Relaxed structures from a DFT study of the aqueous cleavage of the Sn-O bond of Sn(OH)3-OSn(OH)2CH3 (a cluster model of a tin-oxo resist) by H2O2 (keeping its O-O bond); 3 further explicit waters

They can include metastable forms and fragments. Learned potentials proposed many of the starting structures.

The reactants' complex (1 C, 16 H, 11 O and 2 Sn atoms, singlet), relaxed in B3LYP-D4 in a continuum of water:
30
pbc="F F F"
C 2.218 -3.301 -0.354
Sn 0.3 -2.404 -0.339
O -0.767 -2.274 -2.053
O -1.119 -2.951 0.931
O 0.292 -0.392 0.038
Sn -1.35 1.003 0.142
O -3.029 2.122 -0.101
O -2.413 -0.569 0.907
O -0.135 2.377 -0.776
O 1.269 3.799 0.92
O 1.597 2.761 1.874
O 2.639 0.735 0.391
O -0.764 1.696 1.983
O -1.742 0.175 -1.94
H 2.085 -4.371 -0.56
H 2.799 -2.808 -1.144
H 2.664 -3.134 0.635
H -0.243 -2.463 -2.849
H -1.718 -2.16 1.007
H -2.827 2.929 -0.6
H -3.325 -0.562 0.577
H 0.412 1.964 -1.462
H 1.204 0.023 0.163
H 2.37 1.495 0.968
H 3.225 0.191 0.939
H -1.421 -0.769 -2.081
H -1 1.081 2.694
H 0.694 2.332 2.05
H 0.771 3.287 0.206
H -2.687 0.186 -2.166

The products' complex (1 C, 16 H, 11 O and 2 Sn atoms, singlet), relaxed in B3LYP-D4 in a continuum of water:
30
pbc="F F F"
C -3.572 -0.293 -2.076
Sn -1.892 -0.294 -0.788
O -1.808 -1.727 0.617
O -1.565 1.419 0.2
O -0.147 -0.641 -1.774
Sn 1.585 -0.54 1.616
O 1.54 1.257 -1.75
O 3.091 -0.939 2.877
O 2.832 0.4 0.244
O 1.354 -1.946 0.092
O 0.567 -3.107 0.437
O -0.071 3.197 -1.178
O 0.632 1.238 1.785
O 0.002 -1.268 2.691
H -3.386 0.446 -2.867
H -4.457 -0.022 -1.484
H -3.673 -1.302 -2.497
H -1.333 -1.425 1.432
H -0.814 1.311 0.845
H 0.822 0.512 -1.843
H 2.764 -1.405 3.663
H 3.553 -0.174 -0.061
H 1.011 2.092 -1.5
H -0.362 -2.754 0.404
H 0.228 3.865 -0.542
H 2.114 0.953 -0.927
H 1.157 1.947 1.381
H -0.718 2.626 -0.68
H 0.425 -1.212 -1.197
H 0.118 -2.212 2.88

An intermediate (1 C, 16 H, 11 O and 2 Sn atoms, singlet), relaxed in B3LYP-D4 in a continuum of water:
30
pbc="F F F"
C -3.33 -1.967 0.32
Sn -1.288 -1.388 0.277
O -1.473 -1.17 -2.026
O 0.359 -2.409 -0.252
O -0.682 0.571 -0.002
Sn 0.979 1.448 -1.117
O -0.721 -1.256 2.257
O 2.541 2.422 -1.972
O 0.052 3.165 -0.597
O 1.995 1.699 1.019
O 3.057 0.736 1.185
O 0.406 1.047 2.93
O 2.046 -0.288 -0.96
O -0.142 0.936 -2.755
H -3.46 -2.803 -0.379
H -3.921 -1.098 0.002
H -3.578 -2.26 1.348
H -1.182 -1.96 -2.51
H 0.773 -2.801 0.535
H -0.945 -0.389 -2.407
H 3.237 1.795 -2.222
H 0.675 3.907 -0.663
H -0.015 0.16 2.724
H 2.84 0.12 0.416
H 1.347 1.453 1.779
H -1.449 -1.494 2.854
H 1.486 -1.073 -0.756
H 0.896 0.923 3.757
H -0.911 1.128 0.761
H 0.408 0.846 -3.549

An intermediate (1 C, 16 H, 11 O and 2 Sn atoms, singlet), relaxed in B3LYP-D4 in a continuum of water:
30
pbc="F F F"
C -3.285 -2.045 0.444
Sn -1.286 -1.405 0.197
O -1.458 -1.12 -2.012
O 0.367 -2.473 0.029
O -0.649 0.539 0.061
Sn 1.129 1.393 -0.978
O -0.919 -1.166 2.4
O -0.004 0.855 -2.636
O 1.987 -0.498 -0.798
O 1.963 1.678 0.961
O 3.145 0.85 1.16
O 0.537 0.87 3.034
O 0.24 3.201 -0.682
O 2.747 2.06 -2.028
H -3.917 -1.148 0.39
H -3.37 -2.532 1.423
H -3.515 -2.738 -0.375
H -1.252 -1.912 -2.536
H 1.061 -1.839 -0.303
H -0.854 -0.349 -2.363
H 0.558 0.745 -3.419
H 2.528 -0.71 -1.575
H -0.324 -0.38 2.671
H 2.957 0.093 0.545
H 1.067 1.188 2.242
H -1.726 -1.105 2.939
H -0.647 3.203 -1.073
H 1.186 0.688 3.73
H -0.886 1.07 0.839
H 2.62 2.985 -2.288
